Relaxed crystal structures

Zn75In4Cr25N104 (P1), no spin, relaxed in r2SCAN:
{"group": "P1", "cell": {"a": 13.849, "b": 13.765, "c": 13.426, "alpha": 75.5, "beta": 74.26, "gamma": 84.01}, "sites": [["In", "1a", 0.2298, 0.8606, 0.6806], ["Zn", "1a", 0.1908, 0.4168, 0.2081], ["Zn", "1a", 0.4943, 0.3376, 0.6671], ["Zn", "1a", 0.7311, 0.8597, 0.1819], ["Zn", "1a", 0.0369, 0.9518, 0.975], ["Zn", "1a", 0.1153, 0.1806, 0.5923], ["Zn", "1a", 0.2658, 0.6456, 0.8231], ["Zn", "1a", 0.3469, 0.8692, 0.4362], ["Zn", "1a", 0.4241, 0.102, 0.0523], ["Zn", "1a", 0.5705, 0.5647, 0.2865], ["Zn", "1a", 0.6513, 0.7992, 0.895], ["Zn", "1a", 0.7298, 0.0228, 0.5134], ["Zn", "1a", 0.8062, 0.2589, 0.1275], ["Zn", "1a", 0.8832, 0.4908, 0.7439], ["Zn", "1a", 0.9597, 0.7206, 0.3615], ["Zn", "1a", 0.426, 0.9343, 0.7177], ["Zn", "1a", 0.5022, 0.164, 0.3313], ["Zn", "1a", 0.5785, 0.3956, 0.9474], ["Zn", "1a", 0.6554, 0.6256, 0.5643], ["Zn", "1a", 0.8111, 0.0878, 0.7973], ["Zn", "1a", 0.8894, 0.3216, 0.4061], ["Zn", "1a", 0.9668, 0.5472, 0.0236], ["Zn", "1a", 0.0384, 0.7804, 0.6389], ["Zn", "1a", 0.1144, 0.0079, 0.2573], ["Zn", "1a", 0.1926, 0.2438, 0.8672], ["Zn", "1a", 0.2719, 0.4709, 0.4852], ["Zn", "1a", 0.3475, 0.7016, 0.1025], ["Zn", "1a", 0.2127, 0.0541, 0.776], ["Zn", "1a", 0.2865, 0.2821, 0.3928], ["Zn", "1a", 0.3628, 0.5135, 0.0082], ["Zn", "1a", 0.4418, 0.7428, 0.6209], ["Zn", "1a", 0.5175, 0.9753, 0.2384], ["Zn", "1a", 0.5922, 0.2065, 0.8576], ["Zn", "1a", 0.6702, 0.4393, 0.4672], ["In", "1a", 0.7481, 0.6671, 0.0845], ["Zn", "1a", 0.8263, 0.8981, 0.7005], ["Zn", "1a", 0.9021, 0.1287, 0.3158], ["Zn", "1a", 0.979, 0.3595, 0.9298], ["Zn", "1a", 0.0563, 0.5901, 0.5461], ["Zn", "1a", 0.1325, 0.8209, 0.1633], ["Zn", "1a", 0.0174, 0.9766, 0.7366], ["Zn", "1a", 0.0938, 0.2067, 0.3582], ["Zn", "1a", 0.1725, 0.4415, 0.967], ["Zn", "1a", 0.2515, 0.6662, 0.5836], ["Zn", "1a", 0.3241, 0.8996, 0.2013], ["Zn", "1a", 0.4023, 0.1294, 0.8148], ["Zn", "1a", 0.4806, 0.3584, 0.4307], ["Zn", "1a", 0.5537, 0.5893, 0.0459], ["Zn", "1a", 0.6341, 0.8211, 0.6612], ["Zn", "1a", 0.7114, 0.0522, 0.2778], ["Zn", "1a", 0.788, 0.2816, 0.8916], ["Zn", "1a", 0.8667, 0.5138, 0.509], ["Zn", "1a", 0.9448, 0.7463, 0.1262], ["Zn", "1a", 0.3297, 0.0639, 0.5352], ["Zn", "1a", 0.4087, 0.294, 0.1501], ["Zn", "1a", 0.4813, 0.5262, 0.7628], ["Zn", "1a", 0.5574, 0.7542, 0.3809], ["Zn", "1a", 0.6358, 0.9852, 0.9947], ["In", "1a", 0.7122, 0.2168, 0.6091], ["Zn", "1a", 0.7881, 0.4436, 0.2278], ["Zn", "1a", 0.8693, 0.6795, 0.8352], ["Zn", "1a", 0.9441, 0.9086, 0.4563], ["Zn", "1a", 0.0168, 0.1393, 0.0705], ["Zn", "1a", 0.0988, 0.3717, 0.6853], ["Zn", "1a", 0.1744, 0.602, 0.3023], ["Zn", "1a", 0.2512, 0.8293, 0.9205], ["Zn", "1a", 0.1323, 0.9829, 0.4948], ["In", "1a", 0.2117, 0.2168, 0.1097], ["Zn", "1a", 0.2877, 0.4476, 0.7248], ["Zn", "1a", 0.3635, 0.6776, 0.3418], ["Zn", "1a", 0.4403, 0.9086, 0.9559], ["Zn", "1a", 0.5146, 0.1359, 0.5702], ["Zn", "1a", 0.5964, 0.3711, 0.1849], ["Zn", "1a", 0.673, 0.6023, 0.8024], ["Zn", "1a", 0.75, 0.8307, 0.4173], ["Zn", "1a", 0.8268, 0.0621, 0.033], ["Zn", "1a", 0.9075, 0.2948, 0.6479], ["Zn", "1a", 0.9808, 0.5252, 0.2637], ["Zn", "1a", 0.0563, 0.7528, 0.8814], ["Cr", "1a", 0.3073, 0.0898, 0.2987], ["Cr", "1a", 0.3852, 0.324, 0.9093], ["Cr", "1a", 0.461, 0.5509, 0.5262], ["Cr", "1a", 0.534, 0.7856, 0.1422], ["Cr", "1a", 0.6143, 0.0133, 0.7595], ["Cr", "1a", 0.691, 0.2451, 0.3699], ["Cr", "1a", 0.7683, 0.4742, 0.9859], ["Cr", "1a", 0.8434, 0.7066, 0.6027], ["Cr", "1a", 0.9217, 0.939, 0.2184], ["Cr", "1a", 0.9985, 0.1694, 0.8339], ["Cr", "1a", 0.0767, 0.3999, 0.449], ["Cr", "1a", 0.1515, 0.6301, 0.0675], ["Cr", "1a", 0.2317, 0.0236, 0.0104], ["Cr", "1a", 0.3098, 0.2576, 0.626], ["Cr", "1a", 0.3864, 0.485, 0.2421], ["Cr", "1a", 0.4638, 0.7162, 0.8579], ["Cr", "1a", 0.5422, 0.9473, 0.4706], ["Cr", "1a", 0.6179, 0.1783, 0.088], ["Cr", "1a", 0.6934, 0.4113, 0.7053], ["Cr", "1a", 0.7703, 0.6388, 0.3226], ["Cr", "1a", 0.8477, 0.8721, 0.9349], ["Cr", "1a", 0.925, 0.1021, 0.5487], ["Cr", "1a", -0.0014, 0.3339, 0.1658], ["Cr", "1a", 0.0779, 0.5612, 0.7801], ["Cr", "1a", 0.1542, 0.7923, 0.3948], ["N", "1a", 0.0754, 0.1036, 0.747], ["N", "1a", 0.1535, 0.3332, 0.3599], ["N", "1a", 0.2292, 0.5628, 0.9808], ["N", "1a", 0.3223, 0.7811, 0.5741], ["N", "1a", 0.3836, 0.0258, 0.207], ["N", "1a", 0.4612, 0.2575, 0.821], ["N", "1a", 0.5381, 0.4838, 0.4367], ["N", "1a", 0.6086, 0.7193, 0.0494], ["N", "1a", 0.6919, 0.949, 0.6695], ["N", "1a", 0.7692, 0.1806, 0.2814], ["N", "1a", 0.8444, 0.4087, 0.8979], ["N", "1a", 0.9223, 0.641, 0.5141], ["N", "1a", 0.0001, 0.8741, 0.1294], ["N", "1a", 0.405, 0.8332, 0.8619], ["N", "1a", 0.4821, 0.0648, 0.4716], ["N", "1a", 0.5584, 0.2962, 0.0906], ["N", "1a", 0.6336, 0.5272, 0.7089], ["N", "1a", 0.7098, 0.7556, 0.3229], ["N", "1a", 0.7863, 0.9885, 0.9389], ["N", "1a", 0.8697, 0.2244, 0.5492], ["N", "1a", 0.9379, 0.4499, 0.1704], ["N", "1a", 0.0182, 0.6779, 0.7831], ["N", "1a", 0.0939, 0.9098, 0.3973], ["N", "1a", 0.1676, 0.1425, 0.0098], ["N", "1a", 0.2492, 0.3749, 0.6293], ["N", "1a", 0.3264, 0.6017, 0.2462], ["N", "1a", 0.1964, 0.772, 0.8344], ["N", "1a", 0.2825, 0.0151, 0.4234], ["N", "1a", 0.3655, 0.2467, 0.0379], ["N", "1a", 0.4334, 0.478, 0.6551], ["N", "1a", 0.5105, 0.7093, 0.2681], ["N", "1a", 0.5862, 0.9387, 0.8863], ["N", "1a", 0.6622, 0.1647, 0.496], ["N", "1a", 0.7427, 0.401, 0.114], ["N", "1a", 0.818, 0.6313, 0.7304], ["N", "1a", 0.8959, 0.863, 0.3448], ["N", "1a", 0.9716, 0.0932, 0.9611], ["N", "1a", 0.0517, 0.3242, 0.5759], ["N", "1a", 0.1252, 0.5544, 0.1959], ["N", "1a", 0.2846, 0.1837, 0.7529], ["N", "1a", 0.3621, 0.4077, 0.3677], ["N", "1a", 0.4369, 0.6388, 0.9851], ["N", "1a", 0.5176, 0.8717, 0.5968], ["N", "1a", 0.5931, 0.1018, 0.2137], ["N", "1a", 0.6687, 0.3328, 0.8304], ["N", "1a", 0.7471, 0.5625, 0.448], ["N", "1a", 0.8252, 0.798, 0.0656], ["N", "1a", 0.8954, 0.0291, 0.6752], ["N", "1a", 0.9767, 0.2556, 0.2907], ["N", "1a", 0.053, 0.4838, 0.9077], ["N", "1a", 0.1302, 0.7156, 0.5206], ["N", "1a", 0.2064, 0.9487, 0.1373], ["N", "1a", 0.3044, 0.9868, 0.6791], ["N", "1a", 0.3681, 0.1977, 0.2938], ["N", "1a", 0.4457, 0.4298, 0.9078], ["N", "1a", 0.5255, 0.6551, 0.5221], ["N", "1a", 0.5984, 0.8903, 0.1395], ["N", "1a", 0.6762, 0.1201, 0.7631], ["N", "1a", 0.7523, 0.3497, 0.3732], ["N", "1a", 0.8349, 0.5803, 0.9797], ["N", "1a", 0.9016, 0.8134, 0.6001], ["N", "1a", 0.9829, 0.046, 0.2159], ["N", "1a", 0.0596, 0.2765, 0.8307], ["N", "1a", 0.1383, 0.5054, 0.447], ["N", "1a", 0.2135, 0.7347, 0.0688], ["N", "1a", 0.0937, 0.9029, 0.6372], ["N", "1a", 0.1889, 0.1244, 0.2659], ["N", "1a", 0.2705, 0.3585, 0.8762], ["N", "1a", 0.3499, 0.5855, 0.4867], ["N", "1a", 0.4217, 0.8218, 0.1057], ["N", "1a", 0.5052, 0.0545, 0.7203], ["N", "1a", 0.5787, 0.282, 0.3326], ["N", "1a", 0.655, 0.5127, 0.9506], ["N", "1a", 0.7299, 0.7429, 0.5652], ["N", "1a", 0.8082, 0.9758, 0.1812], ["N", "1a", 0.8852, 0.2064, 0.7955], ["N", "1a", 0.9629, 0.4373, 0.4121], ["N", "1a", 0.0358, 0.6641, 0.0337], ["N", "1a", 0.1871, 0.9699, 0.93], ["N", "1a", 0.2641, 0.203, 0.5435], ["N", "1a", 0.342, 0.4294, 0.1589], ["N", "1a", 0.4203, 0.6615, 0.7748], ["N", "1a", 0.4994, 0.8926, 0.3864], ["N", "1a", 0.573, 0.122, 0.0058], ["N", "1a", 0.6445, 0.3601, 0.6202], ["N", "1a", 0.7227, 0.5782, 0.2428], ["N", "1a", 0.8029, 0.8142, 0.8534], ["N", "1a", 0.8798, 0.0464, 0.4662], ["N", "1a", 0.9565, 0.2778, 0.082], ["N", "1a", 0.0326, 0.5064, 0.6965], ["N", "1a", 0.1084, 0.7366, 0.3124], ["N", "1a", 0.9749, 0.8874, 0.8878], ["N", "1a", 0.054, 0.117, 0.5033], ["N", "1a", 0.1294, 0.3545, 0.1172], ["N", "1a", 0.2075, 0.5753, 0.733], ["N", "1a", 0.2841, 0.8075, 0.3444], ["N", "1a", 0.3627, 0.0401, 0.9627], ["N", "1a", 0.4413, 0.2691, 0.5775], ["N", "1a", 0.5174, 0.5004, 0.1933], ["N", "1a", 0.5949, 0.7315, 0.8086], ["N", "1a", 0.6741, 0.9613, 0.4225], ["N", "1a", 0.7482, 0.193, 0.0394], ["N", "1a", 0.8234, 0.4236, 0.6562], ["N", "1a", 0.8993, 0.6545, 0.2729]]}

Zn47Cr15Sn2N64 (Cm), relaxed in r2SCAN:
{"group": "Cm", "cell": {"a": 22.041, "b": 12.7, "c": 11.819, "beta": 117.78}, "sites": [["Sn", "2a", 0.1451, 0, 0.7516], ["Sn", "2a", 0.4146, 0, 0.4985], ["Zn", "2a", 0.0395, 0, 0.0002], ["Zn", "2a", 0.29, 0, 0.0007], ["Zn", "2a", 0.5415, 0, 0.0001], ["Zn", "2a", 0.789, 0, -0.0016], ["Zn", "2a", 0.1658, 0, 0.5], ["Zn", "2a", 0.6653, 0, 0.4998], ["Zn", "2a", 0.9149, 0, 0.5019], ["Cr", "2a", 0.3951, 0, 0.7524], ["Cr", "2a", 0.6445, 0, 0.7488], ["Cr", "2a", 0.894, 0, 0.7498], ["Cr", "2a", 0.0191, 0, 0.2509], ["Cr", "2a", 0.2688, 0, 0.2502], ["Cr", "2a", 0.5193, 0, 0.2481], ["Cr", "2a", 0.769, 0, 0.249], ["N", "2a", 0.2151, 0, 0.6859], ["N", "2a", 0.4591, 0, 0.6959], ["N", "2a", 0.7051, 0, 0.6929], ["N", "2a", 0.9544, 0, 0.6945], ["N", "2a", 0.0794, 0, 0.1937], ["N", "2a", 0.3317, 0, 0.2029], ["N", "2a", 0.5799, 0, 0.1925], ["N", "2a", 0.8291, 0, 0.1925], ["N", "2a", 0.192, 0, 0.9446], ["N", "2a", 0.4356, 0, 0.9152], ["N", "2a", 0.6845, 0, 0.9139], ["N", "2a", 0.9348, 0, 0.9147], ["N", "2a", 0.0596, 0, 0.4153], ["N", "2a", 0.3099, 0, 0.4239], ["N", "2a", 0.56, 0, 0.4129], ["N", "2a", 0.8103, 0, 0.4143], ["Zn", "4b", 0.1473, 0.2523, 0.7495], ["Zn", "4b", 0.3976, 0.2516, 0.7526], ["Zn", "4b", 0.0226, 0.2496, 0.2485], ["Zn", "4b", 0.2728, 0.2514, 0.2494], ["Cr", "4b", 0.043, 0.2498, 1.0001], ["Cr", "4b", 0.2935, 0.2511, 0.9997], ["Cr", "4b", 0.1678, 0.2514, 0.4977], ["Cr", "4b", 0.4162, 0.2523, 0.4983], ["N", "4b", 0.2055, 0.2518, 0.9447], ["N", "4b", 0.4544, 0.2507, 0.9444], ["N", "4b", 0.0793, 0.2505, 0.4403], ["N", "4b", 0.3285, 0.2499, 0.4436], ["N", "4b", 0.21, 0.2513, 0.6624], ["N", "4b", 0.4565, 0.2489, 0.6609], ["N", "4b", 0.0851, 0.2502, 0.1647], ["N", "4b", 0.3349, 0.2512, 0.1656], ["Zn", "4b", 0.0194, 0.126, 0.7511], ["Zn", "4b", 0.271, 0.1248, 0.7514], ["Zn", "4b", 0.5229, 0.1274, 0.7541], ["Zn", "4b", 0.77, 0.1237, 0.7511], ["Zn", "4b", 0.144, 0.1237, 0.2505], ["Zn", "4b", 0.395, 0.127, 0.2447], ["Zn", "4b", 0.6452, 0.1238, 0.2511], ["Zn", "4b", 0.8944, 0.1229, 0.2494], ["Zn", "4b", 0.0426, 0.1282, 0.5019], ["Zn", "4b", 0.2903, 0.1285, 0.5042], ["Zn", "4b", 0.5459, 0.1273, 0.5009], ["Zn", "4b", 0.7922, 0.1245, 0.5013], ["Zn", "4b", 0.1681, 0.1273, 0.0035], ["Zn", "4b", 0.4183, 0.1271, 0.0009], ["Zn", "4b", 0.6681, 0.1257, 0.0011], ["Zn", "4b", 0.9179, 0.1254, 0.0019], ["N", "4b", 0.0859, 0.1313, 0.6877], ["N", "4b", 0.3463, 0.1136, 0.6959], ["N", "4b", 0.5925, 0.1119, 0.6918], ["N", "4b", 0.8429, 0.1141, 0.6937], ["N", "4b", 0.2196, 0.1136, 0.2002], ["N", "4b", 0.4685, 0.114, 0.1926], ["N", "4b", 0.7179, 0.1137, 0.1938], ["N", "4b", 0.9678, 0.114, 0.1946], ["N", "4b", 0.0656, 0.1366, 0.9454], ["N", "4b", 0.3178, 0.1376, 0.9456], ["N", "4b", 0.5667, 0.1361, 0.9439], ["N", "4b", 0.8167, 0.1351, 0.9437], ["N", "4b", 0.1903, 0.1382, 0.441], ["N", "4b", 0.4427, 0.136, 0.4401], ["N", "4b", 0.6915, 0.1343, 0.4425], ["N", "4b", 0.9391, 0.1364, 0.4423]]}

Zn47Cr15Zr2N64 (Cm), relaxed in r2SCAN:
{"group": "Cm", "cell": {"a": 22.064, "b": 12.719, "c": 11.799, "beta": 117.83}, "sites": [["Zr", "2a", 0.145, 0, 0.7509], ["Zr", "2a", 0.4098, 0, 0.4846], ["Zn", "2a", 0.0393, 0, -0.0003], ["Zn", "2a", 0.2906, 0, 0.0012], ["Zn", "2a", 0.5414, 0, -0.0012], ["Zn", "2a", 0.7888, 0, -0.0019], ["Zn", "2a", 0.1662, 0, 0.4997], ["Zn", "2a", 0.6652, 0, 0.4995], ["Zn", "2a", 0.9144, 0, 0.5023], ["Cr", "2a", 0.3953, 0, 0.75], ["Cr", "2a", 0.6445, 0, 0.749], ["Cr", "2a", 0.8939, 0, 0.75], ["Cr", "2a", 0.0192, 0, 0.251], ["Cr", "2a", 0.2673, 0, 0.2512], ["Cr", "2a", 0.5194, 0, 0.2477], ["Cr", "2a", 0.7687, 0, 0.2485], ["N", "2a", 0.2155, 0, 0.6855], ["N", "2a", 0.4556, 0, 0.6866], ["N", "2a", 0.7051, 0, 0.6931], ["N", "2a", 0.9544, 0, 0.6951], ["N", "2a", 0.0793, 0, 0.1938], ["N", "2a", 0.3358, 0, 0.2174], ["N", "2a", 0.5798, 0, 0.1921], ["N", "2a", 0.8289, 0, 0.1923], ["N", "2a", 0.1933, 0, 0.9456], ["N", "2a", 0.4361, 0, 0.9138], ["N", "2a", 0.6846, 0, 0.9145], ["N", "2a", 0.9348, 0, 0.9153], ["N", "2a", 0.0599, 0, 0.4159], ["N", "2a", 0.3057, 0, 0.422], ["N", "2a", 0.5597, 0, 0.413], ["N", "2a", 0.8098, 0, 0.414], ["Zn", "4b", 0.1471, 0.253, 0.7495], ["Zn", "4b", 0.3976, 0.252, 0.7521], ["Zn", "4b", 0.0227, 0.2495, 0.2482], ["Zn", "4b", 0.2724, 0.2516, 0.2492], ["Cr", "4b", 0.0429, 0.25, 0.9992], ["Cr", "4b", 0.2937, 0.2511, 1.0002], ["Cr", "4b", 0.1677, 0.2515, 0.4978], ["Cr", "4b", 0.4165, 0.2534, 0.4977], ["N", "4b", 0.2058, 0.2519, 0.945], ["N", "4b", 0.4544, 0.2509, 0.9441], ["N", "4b", 0.0793, 0.2504, 0.4405], ["N", "4b", 0.3285, 0.2497, 0.4433], ["N", "4b", 0.2101, 0.2511, 0.6629], ["N", "4b", 0.4564, 0.2495, 0.6609], ["N", "4b", 0.0851, 0.2507, 0.1643], ["N", "4b", 0.3349, 0.2518, 0.1663], ["Zn", "4b", 0.0193, 0.1262, 0.7505], ["Zn", "4b", 0.2713, 0.1245, 0.7522], ["Zn", "4b", 0.521, 0.1261, 0.7504], ["Zn", "4b", 0.7699, 0.1237, 0.7509], ["Zn", "4b", 0.1435, 0.1241, 0.25], ["Zn", "4b", 0.3958, 0.1292, 0.2446], ["Zn", "4b", 0.6451, 0.1237, 0.2509], ["Zn", "4b", 0.8945, 0.1222, 0.2498], ["Zn", "4b", 0.0425, 0.1284, 0.502], ["Zn", "4b", 0.2901, 0.1303, 0.5056], ["Zn", "4b", 0.546, 0.1277, 0.5013], ["Zn", "4b", 0.792, 0.1247, 0.501], ["Zn", "4b", 0.1678, 0.127, 0.002], ["Zn", "4b", 0.4186, 0.1266, -0.0002], ["Zn", "4b", 0.6675, 0.1258, 0.0002], ["Zn", "4b", 0.9179, 0.1256, 0.0019], ["N", "4b", 0.086, 0.1325, 0.688], ["N", "4b", 0.3463, 0.1139, 0.6964], ["N", "4b", 0.5925, 0.1114, 0.6921], ["N", "4b", 0.8428, 0.1139, 0.6938], ["N", "4b", 0.219, 0.114, 0.1994], ["N", "4b", 0.4687, 0.114, 0.1921], ["N", "4b", 0.7176, 0.1136, 0.1932], ["N", "4b", 0.968, 0.1139, 0.1949], ["N", "4b", 0.0656, 0.1365, 0.9453], ["N", "4b", 0.3184, 0.1371, 0.9471], ["N", "4b", 0.5661, 0.1362, 0.9419], ["N", "4b", 0.8167, 0.1354, 0.944], ["N", "4b", 0.19, 0.1386, 0.441], ["N", "4b", 0.4434, 0.1397, 0.441], ["N", "4b", 0.6914, 0.1342, 0.4425], ["N", "4b", 0.9391, 0.1345, 0.4427]]}
